Relaxed point defects in MgZnSn2As4 (I-4)

Each is one defect in a periodic cell, named by the atoms that it adds and removes. Nearby atoms may have rearranged, and its site needn't be the most stable one. Unless it was free, the lattice is the bulk crystal's, which may come from another functional.

One As vacancy (As23Mg6Sn12Zn6, charge -3), loosely relaxed in r2SCAN:
47
Lattice="2.9823 -8.947 -5.948 2.9823 8.947 -5.948 8.947 -2.9823 5.948" pbc="T T T"
Zn 5.986 2.729 -9.086
Zn 5.975 -2.92 -8.98
As 4.539 -4.351 -7.588
As 4.565 1.469 -7.46
As 7.443 -1.646 -7.438
Sn 11.933 -0.076 -6.003
Mg 3.017 2.994 -5.993
Sn 5.542 -6.203 -5.922
Mg 8.885 -3.144 -5.897
Sn 5.976 -0.119 -5.922
Mg 3.332 -8.264 -5.447
As 7.326 -4.708 -4.482
As 13.624 -4.354 -4.517
As 7.556 1.414 -4.465
As 4.334 -1.482 -4.385
As 10.357 -1.528 -4.418
As 4.442 4.54 -4.447
Sn 5.666 -8.841 -3.172
Zn 8.848 -6.008 -2.994
Sn 5.939 -3.057 -2.993
Sn 11.938 -3.061 -2.968
Zn 8.99 0.006 -2.99
Sn 5.998 2.968 -2.987
Zn 2.999 0.025 -2.893
As 7.452 -7.524 -1.613
As 4.33 -4.607 -1.595
As 7.48 -1.412 -1.56
As 10.477 1.482 -1.593
As 7.561 4.559 -1.552
As 10.534 -10.564 -1.507
As 10.331 -4.595 -1.527
As 4.405 1.517 -1.518
As 1.541 -1.124 -1.221
Mg 5.994 -5.994 -0.092
Mg 11.907 -6.068 -0.022
Sn 8.925 -2.965 -0.017
Sn 3.036 -2.917 0.021
Mg 5.899 0.016 -0.012
Sn 9.054 3.027 -0.038
As 10.548 -7.666 1.549
As 7.361 -4.421 1.478
As 10.528 -1.534 1.501
As 7.398 1.609 1.464
As 4.534 -1.502 1.621
Sn 8.932 0.047 2.924
Sn 9.113 -5.778 3.012
Zn 6.037 -2.946 2.963

One As vacancy (As23Mg6Sn12Zn6, charge +1), relaxed in r2SCAN:
47
Lattice="2.9823 -8.947 -5.948 2.9823 8.947 -5.948 8.947 -2.9823 5.948" pbc="T T T"
Zn 6.021 -3.052 -8.829
Zn 5.585 3.295 -8.675
As 7.434 -1.442 -7.584
As 4.481 1.537 -7.466
As 4.576 -4.527 -7.404
Mg 3.04 -2.983 -6.012
Mg 8.904 -2.994 -6.018
Sn 6.001 0.021 -5.956
Sn 11.865 -0.01 -5.995
Mg 8.95 2.953 -5.971
Mg 2.967 2.986 -5.919
Sn 5.999 5.951 -5.922
Mg 2.997 8.897 -5.946
Sn 5.856 -6.263 -5.796
As 7.445 -4.592 -4.501
As 10.329 -1.452 -4.453
As 4.417 -1.431 -4.457
As 7.537 1.449 -4.395
As 4.423 4.513 -4.394
As 13.538 -4.553 -4.341
Sn 5.961 -8.821 -3.192
Zn 8.953 -5.917 -3.027
Sn 5.976 -2.991 -3.033
Sn 11.904 -2.984 -3.008
Zn 3.034 0.016 -2.997
Zn 8.967 0.003 -2.983
Sn 5.969 2.973 -2.935
Zn 8.979 5.96 -2.929
As 7.498 -7.353 -1.621
As 4.428 -4.552 -1.558
As 10.398 -4.56 -1.559
As 7.545 -1.458 -1.576
As 10.418 -10.493 -1.492
As 1.613 -1.404 -1.519
As 4.449 1.368 -1.503
As 10.409 1.427 -1.538
As 7.531 4.547 -1.517
Sn 8.968 -2.993 -0.02
Mg 6.038 -0.04 -0.034
Sn 8.987 2.987 0.004
As 10.446 -7.438 1.444
As 7.36 -4.396 1.505
As 10.506 -1.559 1.539
As 4.592 -1.544 1.528
As 7.407 1.557 1.521
Sn 8.923 -5.899 2.989
Sn 8.962 0.006 2.97

One As vacancy (As23Mg6Sn12Zn6, charge -1), relaxed in r2SCAN:
47
Lattice="2.9823 -8.947 -5.948 2.9823 8.947 -5.948 8.947 -2.9823 5.948" pbc="T T T"
Sn 8.652 0.085 -9.107
Zn 6.006 -2.907 -8.94
Zn 5.64 3.227 -8.642
As 4.56 -4.363 -7.58
As 7.472 -1.632 -7.419
As 4.512 1.476 -7.423
Sn 5.542 -6.268 -6.006
Sn 11.87 -0.056 -5.99
Mg 8.868 -3.166 -5.884
Sn 6.028 -0.084 -5.931
Mg 3.002 2.985 -5.909
Mg 3.395 -8.604 -5.769
As 7.295 -4.765 -4.523
As 13.645 -4.369 -4.489
As 4.375 -1.461 -4.437
As 10.33 -1.504 -4.422
As 7.552 1.436 -4.424
As 4.451 4.551 -4.416
Sn 5.96 -3.05 -3.058
Zn 8.856 -6 -3.035
Sn 11.934 -3.022 -3.008
Zn 3.029 0.018 -2.981
Zn 8.954 -0.013 -2.98
Sn 5.987 2.977 -2.962
As 7.468 -7.496 -1.63
As 10.343 -4.582 -1.586
As 7.484 -1.457 -1.57
As 10.515 -10.505 -1.455
As 4.453 -4.568 -1.514
As 1.627 -1.375 -1.452
As 10.437 1.424 -1.545
As 4.416 1.454 -1.535
As 7.557 4.567 -1.534
Mg 11.954 -5.985 -0.092
Mg 6.05 -6.035 -0.035
Sn 8.964 -2.976 -0.028
Mg 5.942 -0.005 -0.032
Sn 9.052 3.05 -0.02
Sn 3.089 -2.959 0.06
As 7.411 1.604 1.443
As 10.487 -7.501 1.477
As 7.397 -4.409 1.527
As 10.492 -1.534 1.541
As 4.568 -1.482 1.622
Sn 8.924 0.077 2.944
Sn 8.989 -5.896 3.007
Zn 6.037 -2.932 3.015

One As vacancy (As23Mg6Sn12Zn6, charge -2, atomic moments summing to 0.5 μB), relaxed in r2SCAN:
47
Lattice="2.9823 -8.947 -5.948 2.9823 8.947 -5.948 8.947 -2.9823 5.948" pbc="T T T"
Sn 8.558 0.11 -9.17
Zn 5.983 -2.913 -8.966
Zn 5.676 3.206 -8.678
As 4.555 -4.367 -7.597
As 7.448 -1.63 -7.444
As 4.522 1.474 -7.436
Sn 5.566 -6.231 -5.977
Sn 11.901 -0.072 -6.045
Mg 8.886 -3.122 -5.897
Sn 6.023 -0.088 -5.927
Mg 2.997 2.985 -5.932
Mg 3.418 -8.557 -5.668
As 7.334 -4.713 -4.522
As 13.626 -4.366 -4.506
As 4.37 -1.47 -4.428
As 10.351 -1.496 -4.426
As 7.56 1.437 -4.427
As 4.449 4.543 -4.427
Zn 8.836 -6.008 -3.02
Sn 5.968 -3.045 -3.041
Sn 11.924 -3.036 -3.005
Zn 3.027 0.006 -2.951
Zn 8.974 -0.008 -2.973
Sn 5.991 2.981 -2.963
As 7.429 -7.542 -1.674
As 10.339 -4.596 -1.567
As 7.485 -1.439 -1.557
As 10.448 1.446 -1.555
As 10.561 -10.574 -1.468
As 4.449 -4.565 -1.501
As 4.424 1.467 -1.531
As 7.558 4.569 -1.539
As 1.608 -1.299 -1.368
Mg 6.063 -6.05 -0.061
Mg 11.953 -6.016 -0.076
Sn 8.955 -2.982 -0.023
Mg 5.918 -0.013 -0.009
Sn 9.036 3.031 -0.015
Sn 3.076 -2.934 0.061
As 10.485 -7.537 1.465
As 7.39 -4.424 1.508
As 10.506 -1.544 1.531
As 7.392 1.587 1.466
As 4.532 -1.477 1.65
Sn 8.921 0.047 2.944
Sn 9.048 -5.865 3.013
Zn 6.051 -2.941 3.002

One Mg vacancy (As24Mg5Sn12Zn6, charge -2), relaxed in r2SCAN:
47
Lattice="2.9823 -8.947 -5.948 2.9823 8.947 -5.948 8.947 -2.9823 5.948" pbc="T T T"
Zn 5.905 -2.898 -9.026
As 4.534 -4.388 -7.527
As 7.397 -1.565 -7.504
As 4.525 1.565 -7.496
Mg 8.952 -2.981 -5.969
Sn 5.947 -0.014 -5.957
Sn 5.878 -5.998 -5.928
Mg 2.984 2.978 -5.943
As 4.262 -7.599 -4.619
As 13.637 -4.337 -4.611
As 7.504 -4.533 -4.447
As 4.371 -1.439 -4.389
As 10.389 -1.449 -4.418
As 7.515 1.433 -4.411
As 4.42 4.543 -4.422
Zn 3.046 -6.063 -3.084
Sn 5.917 -8.895 -3.036
Zn 8.927 -5.971 -2.985
Sn 5.957 -3.001 -2.974
Sn 11.987 -3.043 -3.03
Zn 8.971 -0.005 -2.976
Sn 5.961 2.993 -2.953
Zn 2.883 -0.065 -2.875
As 4.412 -4.584 -1.551
As 7.502 -7.399 -1.529
As 10.384 -4.547 -1.541
As 7.507 -1.422 -1.521
As 4.39 1.427 -1.523
As 10.397 1.434 -1.532
As 7.549 4.543 -1.523
As 10.581 -10.64 -1.34
As 1.376 -1.301 -1.319
Sn 8.991 -9.005 -0.06
Mg 5.982 -5.958 0.014
Mg 11.926 -5.992 -0.009
Sn 8.954 -2.993 0.017
Sn 2.973 -2.945 -0.048
Mg 5.942 0.005 0.015
Sn 9.018 3.025 0.047
As 10.497 -7.535 1.527
As 7.401 1.556 1.522
As 7.401 -4.427 1.577
As 4.549 -1.559 1.567
As 10.503 -1.539 1.561
Sn 9.033 -5.931 3.031
Sn 8.882 -0.037 3.027
Zn 6.065 -2.904 3.063

One Zn vacancy (As24Mg6Sn12Zn5, charge -2), loosely relaxed in r2SCAN:
47
Lattice="2.9823 -8.947 -5.948 2.9823 8.947 -5.948 8.947 -2.9823 5.948" pbc="T T T"
Zn 5.964 -2.995 -8.924
As 4.722 1.624 -7.668
As 7.409 -1.578 -7.469
As 4.533 -4.404 -7.442
Mg 3.093 2.917 -6.066
Sn 5.907 0.005 -5.99
Sn 5.945 -6.032 -5.91
Mg 8.96 -2.984 -5.95
Mg 3.043 -8.831 -5.825
As 7.531 1.435 -4.464
As 4.407 4.523 -4.451
As 7.528 -4.52 -4.433
As 13.49 -4.509 -4.405
As 4.411 -1.469 -4.411
As 10.393 -1.459 -4.419
As 4.347 -7.221 -4.206
Sn 5.922 -8.933 -3.013
Zn 8.921 -5.964 -2.973
Zn 2.969 -0.033 -2.98
Zn 8.971 0.01 -3.007
Sn 5.975 2.977 -3.006
Sn 5.938 -3.036 -2.935
Sn 11.962 -2.959 -2.902
As 4.219 -4.625 -1.743
As 7.525 -1.424 -1.555
As 4.432 1.412 -1.552
As 10.397 -10.484 -1.49
As 7.482 -7.393 -1.529
As 10.395 -4.581 -1.5
As 1.504 -1.379 -1.482
As 10.406 1.429 -1.536
As 7.524 4.536 -1.536
Mg 5.855 -5.893 -0.126
Sn 3.031 -3.005 -0.059
Sn 8.971 -8.867 0.049
Sn 8.948 -2.986 -0.008
Mg 5.977 -0.01 -0.013
Sn 8.97 2.978 0.003
Mg 11.86 -6.067 0.111
As 7.343 -4.414 1.494
As 4.541 -1.54 1.53
As 10.539 -1.531 1.494
As 7.397 1.54 1.536
As 10.549 -7.641 1.745
Sn 8.959 -5.944 2.935
Zn 5.989 -2.954 2.985
Sn 8.974 -0.002 2.981

One Sn vacancy (As24Mg6Sn11Zn6, charge -4), relaxed in r2SCAN:
47
Lattice="2.9823 -8.947 -5.948 2.9823 8.947 -5.948 8.947 -2.9823 5.948" pbc="T T T"
Zn 6.052 -3.104 -9.066
Sn 8.939 -0.025 -8.917
Zn 5.942 2.986 -8.825
As 4.532 -4.4 -7.481
As 7.398 -1.615 -7.5
As 4.541 1.542 -7.355
Mg 9.069 -3.116 -6.129
Sn 5.989 -6.109 -6.047
Mg 14.899 -2.977 -5.934
Sn 11.907 -0.004 -5.944
Sn 5.829 5.945 -5.851
Sn 6.15 0.024 -5.848
Mg 8.818 2.869 -5.784
Mg 3.107 3.117 -5.781
As 7.5 -4.538 -4.505
As 4.366 -7.387 -4.366
As 13.505 -4.555 -4.402
As 10.364 -1.503 -4.431
As 4.421 -1.441 -4.435
As 4.688 4.382 -4.179
As 7.316 1.55 -4.149
Zn 8.935 -5.968 -3.053
Zn 8.938 0.079 -3.09
Sn 5.955 -3.025 -2.984
Sn 11.994 -2.974 -2.956
Zn 3.108 0.058 -2.878
Sn 11.893 2.996 -2.918
Zn 8.801 5.94 -2.876
As 4.551 1.678 -1.776
As 7.368 4.283 -1.805
As 10.371 -10.494 -1.55
As 10.374 -4.542 -1.55
As 7.508 -1.414 -1.563
As 7.479 -7.341 -1.508
As 1.557 -1.376 -1.55
As 10.407 1.381 -1.466
As 4.405 -4.523 -1.446
Mg 5.838 0.111 -0.182
Sn 8.897 3.109 -0.113
Mg 11.93 -5.968 -0.007
Sn 8.917 -2.978 0.002
As 7.383 1.544 1.44
As 4.56 -1.492 1.472
As 10.524 -1.548 1.529
As 10.49 -7.499 1.56
As 7.347 -4.409 1.56
Sn 8.944 0.029 2.939

One Sn vacancy (As24Mg6Sn11Zn6, charge -3, atomic moments summing to 0.5 μB), relaxed in r2SCAN:
47
Lattice="2.9823 -8.947 -5.948 2.9823 8.947 -5.948 8.947 -2.9823 5.948" pbc="T T T"
Mg 5.965 0.006 -11.879
Zn 6.017 -3.068 -8.953
Sn 8.942 -0.021 -8.918
Zn 5.951 2.991 -8.839
As 4.518 -4.416 -7.461
As 7.42 -1.595 -7.464
As 4.543 1.533 -7.391
Mg 9.073 -3.134 -6.123
Sn 5.991 -6.11 -6.034
Sn 6.116 0.039 -5.851
Sn 11.913 -0.003 -5.941
Sn 5.892 5.929 -5.856
Mg 8.861 2.899 -5.82
Mg 3.052 3.03 -5.832
As 7.504 -4.542 -4.505
As 4.373 -7.389 -4.368
As 13.522 -4.559 -4.399
As 10.349 -1.495 -4.439
As 4.417 -1.431 -4.43
As 7.359 1.577 -4.19
As 4.562 4.397 -4.245
Zn 8.934 -5.966 -3.05
Sn 5.967 -3.012 -3.002
Sn 11.977 -2.982 -2.962
Zn 8.93 0.056 -3.042
Zn 3.102 0.048 -2.856
Sn 11.905 2.995 -2.927
Zn 8.825 5.945 -2.869
As 4.541 1.708 -1.803
As 7.392 4.279 -1.813
As 10.37 -4.542 -1.551
As 7.5 -1.414 -1.555
As 10.378 -10.496 -1.541
As 7.493 -7.352 -1.516
As 4.428 -4.529 -1.471
As 1.565 -1.403 -1.523
As 10.388 1.402 -1.477
Mg 5.836 0.129 -0.192
Sn 8.895 3.109 -0.09
Mg 11.926 -5.955 0
Sn 8.918 -2.982 0.002
As 7.377 1.546 1.441
As 10.506 -1.572 1.55
As 4.575 -1.489 1.48
As 10.498 -7.499 1.558
As 7.357 -4.403 1.564
Sn 8.934 0.024 2.94

One interstitial As atom (As25Mg6Sn12Zn6, charge +1), relaxed in r2SCAN:
49
Lattice="2.9823 -8.947 -5.948 2.9823 8.947 -5.948 8.947 -2.9823 5.948" pbc="T T T"
Zn 6.96 -2.922 -8.881
Zn 5.926 2.984 -8.907
As 4.443 1.708 -7.367
As 3.926 -4.578 -7.272
As 7.647 -1.311 -7.345
Sn 5.858 -5.915 -5.997
Sn 5.905 0.076 -5.957
Mg 9.003 -2.967 -5.917
Sn 11.883 -0.009 -5.904
Mg 2.997 8.81 -5.849
As 4.759 4.495 -4.634
As 7.507 -4.511 -4.518
As 4.368 -7.402 -4.417
As 4.383 -1.388 -4.436
As 10.318 -1.407 -4.351
As 7.581 1.38 -4.442
As 13.228 -4.531 -4.327
As 1.853 5.164 -3.431
Sn 6 -2.947 -3.077
Sn 6.081 -8.818 -3.032
Zn 8.913 -5.907 -3.008
Zn 2.881 -0.002 -3.011
Sn 6.015 2.896 -3.048
Zn 8.844 5.896 -2.99
Zn 8.927 0.002 -2.914
Sn 11.86 2.972 -2.934
Sn 11.833 -2.853 -2.822
As 4.527 -4.553 -1.67
As 4.282 1.503 -1.64
As 7.378 4.527 -1.592
As 7.578 -7.322 -1.512
As 10.244 -4.45 -1.521
As 1.54 -1.445 -1.529
As 7.412 -1.363 -1.541
As 10.304 1.462 -1.473
As 10.195 -10.737 -1.369
Sn 3.21 -2.926 -0.169
Mg 5.837 0.108 -0.104
Mg 5.956 -5.959 -0.022
Sn 8.8 -2.927 0.016
Sn 8.754 2.983 -0.024
Mg 11.682 -5.774 0.134
Mg 11.777 0.168 0.194
As 4.616 -1.488 1.503
As 7.238 1.519 1.539
As 10.447 -7.508 1.584
As 7.326 -4.434 1.556
As 10.376 -1.539 1.567
Sn 8.602 -0.238 3.007

One interstitial As atom (As25Mg6Sn12Zn6, charge +3), loosely relaxed in r2SCAN:
49
Lattice="2.9823 -8.947 -5.948 2.9823 8.947 -5.948 8.947 -2.9823 5.948" pbc="T T T"
Zn 6.234 -2.606 -8.881
As 4.465 -4.521 -7.556
As 4.673 1.512 -7.576
As 7.6 -1.444 -7.363
Mg 3.137 2.857 -6.117
Sn 6.001 -6.018 -5.967
Mg 9.012 -3.011 -5.866
Sn 6.04 0.046 -5.918
Sn 11.851 0.026 -5.931
As 4.388 -7.402 -4.464
As 4.422 -1.408 -4.49
As 13.458 -4.562 -4.435
As 7.482 -4.511 -4.439
As 10.365 -1.414 -4.359
As 7.598 1.504 -4.414
As 4.485 4.543 -4.391
Zn 3.008 -5.909 -3.074
Zn 8.891 5.892 -3.064
Sn 6.018 -8.866 -3.024
Zn 8.916 -5.912 -2.999
Sn 5.938 -2.953 -3.002
Sn 11.932 -2.96 -2.954
Zn 3.054 0.023 -3.045
Zn 8.959 0.029 -2.935
Sn 6.002 2.888 -2.897
As 1.512 -1.344 -1.668
As 4.384 -4.53 -1.574
As 10.352 -4.49 -1.568
As 7.467 -1.368 -1.566
As 7.525 -7.331 -1.55
As 4.429 1.361 -1.524
As 10.466 1.431 -1.535
As 7.485 4.56 -1.548
As 10.169 -10.668 -1.421
Sn 2.975 -2.854 -0.174
Mg 11.912 -5.866 -0.083
Sn 8.934 -2.898 -0.07
Sn 8.895 2.947 -0.071
Mg 5.974 -5.886 -0.047
Mg 0.02 -0.034 -0.024
Mg 5.949 -0.04 0.031
As 10.547 -7.503 1.426
As 7.425 -4.373 1.482
As 4.487 -1.586 1.517
As 7.335 1.557 1.545
As 10.464 -1.446 1.607
As 10.913 1.42 1.803
Sn 8.98 -5.959 2.866
Sn 8.643 -0.163 3.087

One interstitial As atom (As25Mg6Sn12Zn6, charge -1), loosely relaxed in r2SCAN:
49
Lattice="2.9823 -8.947 -5.948 2.9823 8.947 -5.948 8.947 -2.9823 5.948" pbc="T T T"
Mg 6.011 -0.09 -11.804
Zn 5.966 -3.058 -8.936
Sn 8.964 -0.025 -8.928
Zn 5.924 2.963 -8.894
As 7.339 -1.535 -7.495
As 4.618 -4.514 -7.433
As 4.398 1.668 -7.418
Mg 8.914 -2.961 -5.989
Sn 5.909 0.064 -5.985
Sn 6.066 -6.064 -5.933
Sn 11.963 -0.052 -5.924
As 9.899 -6.81 -4.835
As 4.486 -1.578 -4.511
As 7.512 1.464 -4.458
As 4.383 4.51 -4.478
As 4.424 -7.41 -4.386
As 7.623 -4.603 -4.431
As 13.471 -4.563 -4.37
As 10.35 -1.445 -4.413
Sn 6.047 -3.065 -3.081
Sn 11.934 -2.971 -2.962
Zn 8.925 0.024 -3.004
Sn 5.936 2.994 -3.016
Zn 3.187 -0.331 -2.928
Zn 8.981 -5.928 -2.8
As 7.443 4.77 -1.77
As 4.453 -4.563 -1.584
As 7.512 -1.475 -1.621
As 4.437 1.342 -1.623
As 10.289 1.564 -1.581
As 7.538 -7.437 -1.496
As 10.43 -4.518 -1.481
As 1.565 -1.473 -1.517
As 10.377 -10.669 -1.423
Mg 11.948 -6.052 -0.071
Mg 6.05 0.015 -0.09
Sn 8.839 3.279 -0.148
Mg 5.99 -5.948 -0.024
Sn 3.017 -3.026 -0.023
Sn 9.033 -2.876 0.014
Mg 11.602 0.103 0.108
As 8.573 0.305 0.956
As 7.439 -4.358 1.439
As 4.558 -1.46 1.422
As 10.525 -7.513 1.52
As 10.841 -1.845 1.631
Zn 6.018 -2.88 2.8
Sn 8.933 -5.937 2.909
Sn 9.272 -0.43 3.22

One interstitial As atom (As25Mg6Sn12Zn6, charge -3), loosely relaxed in r2SCAN:
49
Lattice="2.9823 -8.947 -5.948 2.9823 8.947 -5.948 8.947 -2.9823 5.948" pbc="T T T"
Zn 6.014 -2.998 -8.875
Sn 8.964 -0.031 -8.914
As 4.611 1.548 -7.578
As 4.766 -4.528 -7.441
As 7.474 -1.619 -7.418
Mg 9.058 -3.185 -5.989
Mg 3.218 -3.064 -5.987
Sn 5.972 -0.007 -5.964
Mg 3.051 2.966 -6.045
Sn 6.178 -6.021 -5.933
Sn 11.862 -0.186 -5.881
As 9.572 -6.536 -4.925
As 4.486 -7.423 -4.463
As 13.551 -4.573 -4.413
As 4.299 -1.311 -4.405
As 7.541 1.448 -4.446
As 4.43 4.527 -4.436
As 7.677 -4.614 -4.315
As 10.284 -1.552 -4.34
Sn 5.948 -2.961 -3.154
Zn 3.037 -5.96 -3.071
Sn 11.96 -3.051 -2.987
Sn 5.99 2.97 -2.957
Zn 8.913 -0.009 -2.942
Zn 2.916 0.109 -2.935
Zn 9.095 -6.165 -2.621
Sn 11.203 -8.104 -2.327
As 7.683 4.535 -1.669
As 4.424 -4.499 -1.604
As 7.472 -1.486 -1.582
As 1.522 -1.436 -1.577
As 10.46 1.437 -1.637
As 10.356 -10.545 -1.54
As 10.519 -4.598 -1.456
As 4.525 1.281 -1.534
As 7.44 -7.465 -1.381
Sn 9.079 -2.95 -0.096
Mg 5.921 -5.886 -0.005
Sn 2.999 -2.972 -0.041
Mg 6.252 0.029 0.116
Sn 8.977 2.863 0.062
As 8.815 0.283 1.175
As 10.539 -7.556 1.398
As 7.478 -4.367 1.418
As 10.595 -1.526 1.423
As 4.577 -1.481 1.451
Sn 8.994 -5.99 2.831
Zn 6.007 -2.949 2.837
Mg 8.939 -2.981 5.917

One interstitial As atom (As25Mg6Sn12Zn6, charge +2, atomic moments summing to 0.6 μB), relaxed in r2SCAN:
49
Lattice="2.9823 -8.947 -5.948 2.9823 8.947 -5.948 8.947 -2.9823 5.948" pbc="T T T"
Zn 6.931 -2.838 -8.901
Zn 5.929 3.011 -8.924
As 4.474 1.679 -7.412
As 4.088 -4.542 -7.342
As 7.624 -1.301 -7.313
Sn 5.915 -5.949 -5.974
Mg 8.974 -2.962 -5.864
Sn 11.872 0.01 -5.904
Sn 5.887 0.087 -5.921
Mg 3.008 8.86 -5.887
As 4.659 4.442 -4.576
As 7.477 -4.504 -4.461
As 4.365 -7.384 -4.416
As 13.276 -4.526 -4.364
As 4.368 -1.396 -4.425
As 7.565 1.408 -4.425
As 10.335 -1.405 -4.344
As 1.839 5.083 -3.628
Sn 6.067 -8.802 -3.015
Zn 8.912 -5.908 -3.004
Sn 5.952 -2.947 -3.022
Zn 2.894 0.007 -3.013
Sn 6.014 2.884 -2.968
Sn 11.877 2.983 -2.974
Zn 8.85 5.912 -2.979
Zn 8.918 -0.002 -2.917
Sn 11.836 -2.882 -2.822
As 4.459 -4.549 -1.603
As 4.312 1.448 -1.595
As 7.376 4.563 -1.553
As 7.563 -7.308 -1.503
As 10.253 -4.472 -1.519
As 1.519 -1.425 -1.55
As 7.421 -1.373 -1.534
As 10.327 1.462 -1.511
As 10.198 -10.692 -1.377
Sn 3.118 -2.898 -0.128
Mg 5.864 0.059 -0.056
Sn 8.768 2.969 -0.059
Mg 5.945 -5.945 -0.008
Sn 8.808 -2.941 0.012
Mg 11.736 -5.798 0.081
Mg 11.778 0.065 0.091
As 10.469 -7.503 1.547
As 4.569 -1.504 1.531
As 7.258 1.533 1.546
As 7.319 -4.421 1.559
As 10.381 -1.548 1.564
Sn 8.633 -0.22 3.004

One interstitial As atom (As25Mg6Sn12Zn6, charge -2, atomic moments summing to 0.6 μB), loosely relaxed in r2SCAN:
49
Lattice="2.9823 -8.947 -5.948 2.9823 8.947 -5.948 8.947 -2.9823 5.948" pbc="T T T"
Zn 6.005 -2.994 -8.925
Sn 8.952 -0.044 -8.9
As 4.62 1.527 -7.593
As 4.703 -4.406 -7.376
As 7.457 -1.646 -7.42
Mg 3.071 2.959 -6.082
Mg 9.043 -3.2 -5.961
Sn 5.976 -0.012 -5.968
Sn 6.107 -6.027 -5.915
Mg 3.167 -2.988 -5.903
Sn 11.84 -0.15 -5.855
As 9.653 -6.613 -4.9
As 7.542 1.448 -4.452
As 4.418 4.518 -4.452
As 4.454 -7.43 -4.434
As 13.544 -4.564 -4.448
As 4.331 -1.291 -4.368
As 7.652 -4.652 -4.283
As 10.283 -1.556 -4.338
Sn 5.951 -2.969 -3.134
Zn 3.03 -5.942 -3.049
Sn 11.962 -3.058 -2.997
Zn 8.912 -0.004 -2.957
Sn 5.991 2.98 -2.982
Zn 2.941 0.107 -2.888
Zn 9.074 -6.17 -2.61
Sn 11.279 -8.159 -2.465
As 10.486 1.431 -1.674
As 4.415 -4.491 -1.587
As 7.491 -1.494 -1.591
As 1.515 -1.421 -1.568
As 7.666 4.527 -1.649
As 10.337 -10.475 -1.533
As 10.514 -4.611 -1.476
As 4.525 1.336 -1.51
As 7.424 -7.463 -1.372
Sn 9.071 -2.979 -0.101
Mg 5.917 -5.871 0.007
Sn 2.987 -2.96 -0.035
Sn 9.026 2.851 0.009
Mg 6.241 -0.015 0.098
As 8.913 0.195 1.104
As 10.531 -7.546 1.415
As 7.459 -4.345 1.438
As 10.677 -1.6 1.37
As 4.566 -1.483 1.465
Sn 8.995 -5.958 2.823
Zn 5.993 -2.928 2.865
Mg 8.937 -2.952 5.904

One interstitial Mg atom (As24Mg7Sn12Zn6, charge +2), relaxed in r2SCAN:
49
Lattice="2.9823 -8.947 -5.948 2.9823 8.947 -5.948 8.947 -2.9823 5.948" pbc="T T T"
Zn 6.024 -2.986 -8.924
As 7.391 -1.545 -7.479
As 4.556 1.613 -7.451
As 4.535 -4.465 -7.449
Mg 8.935 -2.977 -5.977
Mg 8.942 2.972 -5.962
Sn 6.017 -6.011 -5.863
Sn 5.964 0.006 -5.943
Mg 2.994 -2.969 -5.814
As 10.325 -1.386 -4.475
As 4.391 -7.404 -4.386
As 7.544 -4.491 -4.41
As 13.434 -4.495 -4.437
As 4.441 -1.42 -4.376
As 7.512 1.454 -4.424
As 4.392 4.539 -4.44
Sn 5.973 -8.954 -2.978
Zn 8.896 -5.958 -2.974
Zn 3.007 -5.94 -2.956
Sn 11.905 -2.797 -2.982
Zn 8.926 0.02 -3.011
Sn 5.935 2.984 -3.008
Mg 11.935 -5.969 -2.942
Sn 5.976 -2.979 -2.942
Zn 2.999 -0.034 -2.936
As 10.404 1.394 -1.587
As 7.466 4.565 -1.585
As 10.34 -10.573 -1.507
As 7.512 -7.383 -1.537
As 4.43 -4.537 -1.518
As 10.392 -4.478 -1.519
As 1.55 -1.431 -1.519
As 7.541 -1.405 -1.532
As 4.414 1.436 -1.53
Sn 8.943 2.983 -0.173
Sn 8.957 -8.922 -0.018
Sn 2.995 -2.978 0.001
Mg 0.046 0.012 -0.012
Mg 5.937 -0.02 -0.033
Mg 11.915 0.022 -0.003
Sn 8.893 -2.954 0.062
As 10.51 -7.53 1.549
As 7.377 -4.452 1.536
As 10.574 -1.599 1.518
As 4.549 -1.536 1.527
As 7.444 1.506 1.515
Zn 5.95 -2.997 2.932
Sn 8.971 -5.962 2.966
Sn 8.977 -0.18 2.995

One interstitial Mg atom (As24Mg7Sn12Zn6, charge +1, atomic moments summing to 0.6 μB), relaxed in r2SCAN:
49
Lattice="2.9823 -8.947 -5.948 2.9823 8.947 -5.948 8.947 -2.9823 5.948" pbc="T T T"
Mg 6.028 -0.023 -11.845
Zn 6.025 -3.005 -8.895
As 7.393 -1.528 -7.477
As 4.546 1.626 -7.467
As 4.558 -4.496 -7.446
Mg 8.94 -2.967 -5.977
Sn 5.949 0.019 -5.95
Sn 6.032 -6.002 -5.863
Mg 3.044 -2.987 -5.825
As 4.37 4.543 -4.463
As 4.411 -7.393 -4.369
As 7.567 -4.494 -4.403
As 13.417 -4.52 -4.424
As 4.448 -1.415 -4.369
As 10.307 -1.375 -4.442
As 7.5 1.458 -4.426
Sn 5.993 -8.935 -2.956
Zn 8.912 -5.957 -3.003
Mg 11.945 -6.048 -2.954
Zn 3.008 -5.928 -2.956
Sn 5.991 -2.983 -2.953
Sn 11.906 -2.82 -2.987
Zn 8.901 0.032 -2.981
Sn 5.902 2.985 -3.023
Zn 2.996 -0.051 -2.94
As 7.422 4.633 -1.679
As 10.361 1.439 -1.566
As 7.55 -7.376 -1.516
As 4.443 -4.539 -1.508
As 10.424 -4.513 -1.53
As 1.553 -1.436 -1.51
As 7.548 -1.425 -1.508
As 4.399 1.424 -1.545
As 10.318 -10.67 -1.407
Sn 8.86 3.068 -0.208
Sn 8.967 -8.958 0.003
Mg 5.977 -5.975 -0.001
Sn 3.007 -2.977 0.008
Mg 5.958 0.014 -0.046
Mg 11.881 0.019 -0.019
Sn 8.946 -2.978 0.053
As 10.512 -7.518 1.548
As 7.392 -4.435 1.536
As 10.618 -1.642 1.509
As 4.555 -1.495 1.508
As 7.399 1.6 1.45
Zn 5.96 -2.952 2.912
Sn 8.962 -5.963 2.975
Sn 8.912 -0.24 2.977
